Relaxed structures: Pd6SnBi2

In Pd6SnBi2, one Sn atom in 4 was replaced by As or Sb. All runs used one cell of 36 atoms, in which the atoms and the lattice relaxed.

Pd6SnBi2 (Cm), relaxed in r2SCAN+D3(BJ):
{"group": "Cm", "cell": {"a": 5.675, "b": 5.676, "c": 10.944, "beta": 105.02}, "sites": [["Bi", "2a", 0.1797, 0, 0.3597], ["Bi", "2a", 0.3121, 0.5, 0.6241], ["Pd", "2a", 0.0008, 0, 0.0017], ["Pd", "2a", 0.3076, 0, 0.6144], ["Pd", "4b", 0.1576, 0.25, 0.8153], ["Pd", "4b", 0.3431, 0.25, 0.1863], ["Sn", "2a", 0.4991, 0, 0.9982]]}

Pd6SnBi2 (Cm), relaxed in HSE03:
{"group": "Cm", "cell": {"a": 5.692, "b": 5.694, "c": 11.097, "beta": 104.85}, "sites": [["Bi", "2a", 0.1835, 0, 0.3678], ["Bi", "2a", 0.3222, 0.5, 0.6438], ["Pd", "2a", 0.1956, 0.5, 0.3915], ["Pd", "2a", 0.4987, 0.5, 0.9973], ["Pd", "4b", 0.1572, 0.25, 0.814], ["Pd", "4b", 0.3417, 0.25, 0.1837], ["Sn", "2a", 0.0015, 0.5, 0.0028]]}

As substituting for Sn in Pd6SnBi2 (Cm), 1 in 4, relaxed in r2SCAN:
36
Lattice="-8.0413 -0.001 -0.0028 -0.001 -8.0416 0.0027 -2.0064 2.0066 10.7202" pbc="T T T"
Pd -3.906 -7.931 0.048
Pd -0.115 -7.928 0.044
Sn -6.031 -6.031 0.036
Pd -3.912 -4.131 0.046
Pd -0.112 -4.136 0.048
Sn -2.011 -2.011 0.035
Pd -6.032 -4.024 1.932
Pd -8.045 -2.01 1.923
Pd -4.019 -2.011 1.932
Pd -6.032 0.003 1.922
Pd -8.059 -6.033 2.085
Pd -4.006 -6.029 2.088
Pd -2.014 -4.035 2.089
Pd -2.01 0.016 2.086
Bi -8.006 -3.981 3.841
Bi -8.002 -0.04 3.845
Bi -4.062 -0.036 3.841
Bi -4.06 -3.982 3.852
Pd -8.035 -4.023 6.573
Pd -4.021 -4.021 6.566
Pd -8.037 -0.005 6.602
Pd -4.019 -0.007 6.573
Bi -6.049 -6.057 6.729
Bi -1.987 -6.055 6.72
Bi -6.05 -1.992 6.743
Bi -1.986 -1.993 6.729
Pd -4.014 -6.071 8.686
Pd -6.061 -4.028 8.695
Pd -1.972 -4.028 8.686
Pd -4.014 -1.981 8.695
Pd -8.041 -6.038 8.821
Pd -8.04 -2.013 8.823
Pd -6.029 -0.002 8.823
Pd -2.004 -0.001 8.821
As -4.011 -4.032 10.179
Sn -8.037 -0.005 10.715

As substituting for Sn in Pd6SnBi2 (Cm), 1 in 4, relaxed in PBEsol:
36
Lattice="-7.9854 -0.001 -0.0027 -0.001 -7.9825 0.0027 -1.9926 1.9919 10.5737" pbc="T T T"
Pd -3.919 -7.908 0.038
Pd -0.075 -7.908 0.035
Sn -5.99 -5.987 0.024
Pd -3.919 -4.068 0.035
Pd -0.074 -4.067 0.038
Sn -1.998 -1.996 0.023
Pd -5.99 -3.99 1.933
Pd -7.993 -1.995 1.927
Pd -3.988 -1.996 1.932
Pd -5.991 -0.001 1.928
Pd -8.003 -5.988 2.025
Pd -3.979 -5.985 2.031
Pd -1.999 -4.017 2.027
Pd -1.996 0.028 2.022
Bi -7.968 -3.969 3.814
Bi -4.015 -3.968 3.821
Bi -7.967 -0.021 3.818
Bi -4.014 -0.02 3.814
Pd -7.981 -3.996 6.518
Pd -3.99 -3.995 6.516
Pd -7.982 -0.005 6.536
Pd -3.989 -0.006 6.518
Bi -5.997 -6.005 6.586
Bi -1.982 -6.003 6.582
Bi -5.998 -1.987 6.593
Bi -1.98 -1.989 6.586
Pd -3.988 -6.007 8.589
Pd -6.001 -3.998 8.589
Pd -1.977 -3.997 8.589
Pd -3.987 -1.985 8.59
Pd -7.984 -5.989 8.665
Pd -7.983 -2.003 8.665
Pd -5.983 -0.003 8.665
Pd -1.995 -0.002 8.665
As -3.989 -3.996 10.172
Sn -7.982 -0.005 10.562

As substituting for Sn in Pd6SnBi2 (Cm), 1 in 4, relaxed in r2SCAN+D3(BJ):
36
Lattice="-7.9909 -0.0011 -0.0031 -0.0011 -7.9895 0.0031 -1.9934 1.9931 10.6242" pbc="T T T"
Pd -3.889 -7.887 0.048
Pd -0.108 -7.883 0.045
Sn -5.994 -5.992 0.032
Pd -3.896 -4.096 0.044
Pd -0.102 -4.102 0.048
Sn -1.999 -1.998 0.031
Pd -5.994 -3.996 1.93
Pd -7.998 -1.997 1.919
Pd -3.991 -1.997 1.929
Pd -5.994 0.003 1.919
Pd -8.008 -5.993 2.073
Pd -3.982 -5.99 2.073
Pd -2.001 -4.016 2.071
Pd -1.997 0.023 2.071
Bi -7.959 -3.955 3.826
Bi -4.033 -3.957 3.836
Bi -7.954 -0.039 3.831
Bi -4.036 -0.034 3.826
Pd -7.984 -4 6.523
Pd -3.995 -3.997 6.518
Pd -3.992 -0.008 6.523
Bi -6.007 -6.016 6.632
Bi -1.978 -6.013 6.622
Bi -6.009 -1.983 6.646
Bi -1.976 -1.985 6.633
Pd -7.988 -0.004 6.551
Pd -3.988 -6.029 8.607
Pd -6.018 -4.003 8.616
Pd -1.963 -4.003 8.607
Pd -3.988 -1.973 8.616
Pd -7.99 -5.998 8.728
Pd -7.989 -2.002 8.728
Pd -5.99 -0.003 8.728
Pd -1.992 -0.002 8.728
As -3.987 -4.006 10.125
Sn -7.987 -0.005 10.618

As substituting for Sn in Pd6SnBi2 (Cm), 1 in 4, relaxed in HSE03:
36
Lattice="-8.0119 -0.0018 -0.0035 -0.0018 -8.0127 0.0039 -1.998 1.9977 10.7872" pbc="T T T"
Sn -6.009 -6.011 0.03
Sn -2.004 -2.005 0.029
Pd -3.858 -7.873 0.059
Pd -0.15 -7.865 0.055
Pd -0.143 -4.157 0.059
Pd -3.868 -4.145 0.056
Pd -6.01 -4.012 1.934
Pd -8.018 -2.005 1.92
Pd -4.002 -2.005 1.935
Pd -6.01 0.004 1.92
Pd -8.025 -6.012 2.131
Pd -3.996 -6.008 2.131
Pd -2.007 -4.015 2.135
Pd -2.002 0.008 2.133
Bi -4.063 -3.952 3.864
Bi -7.961 -3.947 3.851
Bi -7.952 -0.062 3.855
Bi -4.067 -0.052 3.85
Pd -8.004 -4.007 6.566
Pd -4.008 -4.006 6.562
Pd -8.005 -0.009 6.6
Pd -4.007 -0.009 6.566
Bi -6.033 -6.041 6.813
Bi -1.974 -6.041 6.805
Bi -6.032 -1.982 6.826
Bi -1.974 -1.981 6.813
Pd -4 -6.049 8.726
Pd -6.038 -4.016 8.739
Pd -1.965 -4.015 8.725
Pd -3.998 -1.976 8.738
Pd -8.012 -6.019 8.892
Pd -8.011 -2.008 8.894
Pd -6.006 -0.003 8.893
Pd -1.996 -0.002 8.892
As -3.993 -4.018 10.205
Sn -8.006 -0.009 10.778

As substituting for Sn in Pd6SnBi2 (Cm), 1 in 4, relaxed in HSE06:
36
Lattice="-7.9984 -0.002 -0.0044 -0.002 -7.9972 0.004 -1.9934 1.9936 10.7956" pbc="T T T"
Sn -6 -5.999 0.029
Sn -2 -2 0.03
Pd -3.844 -7.851 0.061
Pd -0.157 -7.842 0.057
Pd -0.146 -4.155 0.061
Pd -3.859 -4.142 0.057
Pd -5.999 -4.003 1.935
Pd -8.006 -2.001 1.917
Pd -3.994 -2.001 1.933
Pd -5.999 0.002 1.918
Pd -8.003 -6.001 2.144
Pd -3.996 -5.996 2.14
Pd -2.003 -4.014 2.135
Pd -1.998 0.012 2.139
Bi -7.946 -3.935 3.849
Bi -4.064 -0.056 3.849
Bi -4.057 -3.941 3.863
Bi -7.935 -0.066 3.855
Pd -7.99 -4 6.562
Pd -4.002 -3.998 6.56
Pd -7.99 -0.009 6.596
Pd -4 -0.011 6.561
Bi -6.023 -6.031 6.825
Bi -1.968 -6.031 6.818
Bi -6.022 -1.977 6.84
Bi -1.968 -1.976 6.826
Pd -3.992 -6.04 8.727
Pd -6.028 -4.009 8.744
Pd -1.96 -4.007 8.729
Pd -3.99 -1.971 8.745
Pd -7.997 -6.008 8.903
Pd -7.997 -2.004 8.902
Pd -5.996 -0.003 8.902
Pd -1.991 -0.002 8.903
As -3.989 -4.013 10.204
Sn -7.992 -0.008 10.787

Sb substituting for Sn in Pd6SnBi2 (Cm), 1 in 4, relaxed in r2SCAN:
36
Lattice="-8.085 -0.0012 -0.0019 -0.0012 -8.085 0.0019 -2.0185 2.0185 10.6489" pbc="T T T"
Pd -8.086 -4.043 0.018
Pd -4.043 -4.043 0.02
Pd -8.086 -0.001 0.017
Pd -4.043 0 0.018
Pd -8.092 -6.063 1.977
Pd -4.04 -6.063 1.981
Pd -6.066 -4.043 1.972
Pd -2.024 -4.046 1.981
Pd -8.088 -2.021 1.969
Pd -4.043 -2.021 1.972
Pd -6.065 0.002 1.969
Pd -2.023 0.006 1.977
Bi -8.086 -4.04 3.814
Bi -4.047 -4.04 3.816
Bi -8.085 -0.001 3.812
Bi -4.046 0 3.814
Pd -8.08 -4.048 6.539
Pd -4.039 -4.047 6.537
Pd -8.081 -0.005 6.535
Pd -4.038 -0.006 6.539
Bi -6.062 -6.072 6.682
Bi -2.016 -6.07 6.679
Bi -6.062 -2.024 6.683
Bi -2.014 -2.024 6.682
Pd -8.084 -6.066 8.694
Pd -4.039 -6.073 8.686
Pd -6.067 -4.047 8.686
Pd -2.013 -4.047 8.686
Pd -8.083 -2.026 8.694
Pd -4.039 -2.019 8.686
Pd -6.06 -0.004 8.694
Pd -2.02 -0.002 8.694
Sn -8.084 -4.045 10.631
Sb -4.042 -4.044 10.589
Sn -8.083 -0.003 10.622
Sn -4.041 -0.002 10.631

Sb substituting for Sn in Pd6SnBi2 (Cm), 1 in 4, relaxed in PBEsol:
36
Lattice="-8.0179 -0.0009 -0.002 -0.0009 -8.0179 0.0021 -2.0016 2.0016 10.5428" pbc="T T T"
Pd -8.02 -4.01 0.016
Pd -4.009 -4.01 0.017
Pd -8.019 0.001 0.014
Pd -4.008 0.001 0.016
Pd -8.024 -6.013 1.966
Pd -4.007 -6.012 1.97
Pd -6.015 -4.009 1.961
Pd -2.007 -4.011 1.97
Pd -8.021 -2.004 1.958
Pd -4.009 -2.004 1.961
Pd -6.015 0.002 1.958
Pd -2.006 0.006 1.966
Bi -8.018 -4.005 3.804
Bi -4.014 -4.005 3.807
Bi -8.018 -0.001 3.802
Bi -4.013 0 3.804
Pd -8.012 -4.015 6.502
Pd -4.005 -4.014 6.505
Pd -8.013 -0.005 6.5
Pd -4.004 -0.006 6.502
Bi -6.011 -6.022 6.563
Bi -1.999 -6.02 6.559
Bi -6.011 -2.008 6.562
Bi -1.997 -2.008 6.563
Pd -8.016 -6.016 8.595
Pd -4.005 -6.021 8.588
Pd -6.015 -4.014 8.588
Pd -1.998 -4.014 8.588
Pd -8.015 -2.01 8.594
Pd -4.005 -2.004 8.588
Pd -6.009 -0.004 8.594
Pd -2.003 -0.002 8.595
Sn -8.016 -4.011 10.527
Sb -4.008 -4.011 10.495
Sn -8.016 -0.003 10.519
Sn -4.008 -0.003 10.527

Sb substituting for Sn in Pd6SnBi2 (Cm), 1 in 4, relaxed in r2SCAN+D3(BJ):
36
Lattice="-8.0298 -0.0013 -0.002 -0.0013 -8.0298 0.002 -2.0045 2.0045 10.5672" pbc="T T T"
Pd -8.031 -4.016 0.019
Pd -4.016 -4.015 0.021
Pd -8.03 -0.001 0.018
Pd -4.015 0 0.019
Pd -8.038 -6.021 1.974
Pd -4.013 -6.021 1.977
Pd -6.025 -4.015 1.969
Pd -2.01 -4.018 1.977
Pd -8.033 -2.007 1.966
Pd -4.016 -2.006 1.969
Pd -6.024 0.002 1.966
Pd -2.01 0.007 1.974
Bi -8.031 -4.012 3.805
Bi -4.019 -4.012 3.808
Bi -8.031 -0.001 3.803
Bi -4.019 0 3.805
Pd -8.025 -4.021 6.497
Pd -4.011 -4.02 6.497
Pd -8.025 -0.006 6.494
Pd -4.01 -0.006 6.497
Bi -6.02 -6.031 6.591
Bi -2.002 -6.029 6.588
Bi -6.02 -2.011 6.592
Bi -2 -2.011 6.591
Pd -8.028 -6.025 8.618
Pd -4.011 -6.032 8.611
Pd -6.025 -4.02 8.61
Pd -1.999 -4.02 8.611
Pd -8.027 -2.013 8.618
Pd -4.011 -2.006 8.61
Pd -6.018 -0.004 8.618
Pd -2.006 -0.003 8.618
Sb -4.015 -4.016 10.511
Sn -8.028 -0.003 10.542
Sn -8.028 -4.017 10.551
Sn -4.014 -0.003 10.551

Sb substituting for Sn in Pd6SnBi2 (Cm), 1 in 4, relaxed in HSE03:
36
Lattice="-8.0564 -0.0019 -0.0033 -0.0019 -8.0564 0.0033 -2.0093 2.0093 10.7138" pbc="T T T"
Pd -4.025 -8.051 0.032
Pd -0.009 -8.05 0.033
Pd -4.023 -4.035 0.032
Pd -0.008 -4.034 0.032
Pd -8.068 -6.042 2.001
Pd -4.025 -6.041 2.005
Pd -6.045 -4.029 1.99
Pd -2.017 -4.034 2.005
Pd -8.061 -2.015 1.986
Pd -4.029 -2.013 1.99
Pd -6.044 0.002 1.986
Pd -2.016 0.009 2.001
Bi -8.057 -4.024 3.821
Bi -4.035 -4.024 3.825
Bi -8.056 -0.002 3.819
Bi -4.034 -0.001 3.821
Pd -8.048 -4.037 6.529
Pd -4.024 -4.035 6.53
Pd -8.049 -0.009 6.527
Pd -4.022 -0.01 6.529
Bi -6.04 -6.055 6.766
Bi -2.006 -6.052 6.764
Bi -6.04 -2.018 6.767
Bi -2.003 -2.019 6.766
Pd -4.023 -6.054 8.739
Pd -6.044 -4.036 8.739
Pd -2.004 -4.035 8.739
Pd -4.023 -2.014 8.739
Pd -8.054 -6.047 8.751
Pd -8.052 -2.023 8.751
Pd -6.036 -0.006 8.751
Pd -2.012 -0.005 8.751
Sb -4.026 -4.032 10.625
Sn -8.054 -4.033 10.689
Sn -8.053 -0.005 10.674
Sn -4.025 -0.004 10.689

Sb substituting for Sn in Pd6SnBi2 (Cm), 1 in 4, relaxed in HSE06:
36
Lattice="-8.043 -0.0021 -0.0034 -0.0021 -8.043 0.0034 -2.0058 2.0058 10.7192" pbc="T T T"
Pd -4.017 -8.036 0.034
Pd -0.01 -8.035 0.034
Pd -4.016 -4.029 0.033
Pd -0.009 -4.028 0.034
Pd -8.055 -6.032 2.004
Pd -4.018 -6.031 2.008
Pd -6.035 -4.022 1.991
Pd -2.014 -4.027 2.008
Pd -8.047 -2.011 1.987
Pd -4.023 -2.01 1.991
Pd -6.034 0.002 1.987
Pd -2.013 0.009 2.004
Bi -8.044 -4.017 3.82
Bi -4.028 -4.017 3.824
Bi -8.042 -0.003 3.819
Bi -4.028 -0.001 3.82
Pd -8.035 -4.03 6.525
Pd -4.017 -4.028 6.526
Pd -8.036 -0.009 6.524
Pd -4.015 -0.01 6.525
Bi -6.03 -6.045 6.777
Bi -2.003 -6.042 6.775
Bi -6.03 -2.015 6.778
Bi -2 -2.015 6.777
Pd -4.017 -6.045 8.744
Pd -6.035 -4.029 8.744
Pd -2.001 -4.029 8.744
Pd -4.016 -2.01 8.744
Pd -8.04 -6.037 8.756
Pd -8.039 -2.02 8.757
Pd -6.025 -0.006 8.757
Pd -2.008 -0.005 8.756
Sb -4.019 -4.026 10.626
Sn -8.041 -4.027 10.694
Sn -8.04 -0.006 10.678
Sn -4.018 -0.004 10.694
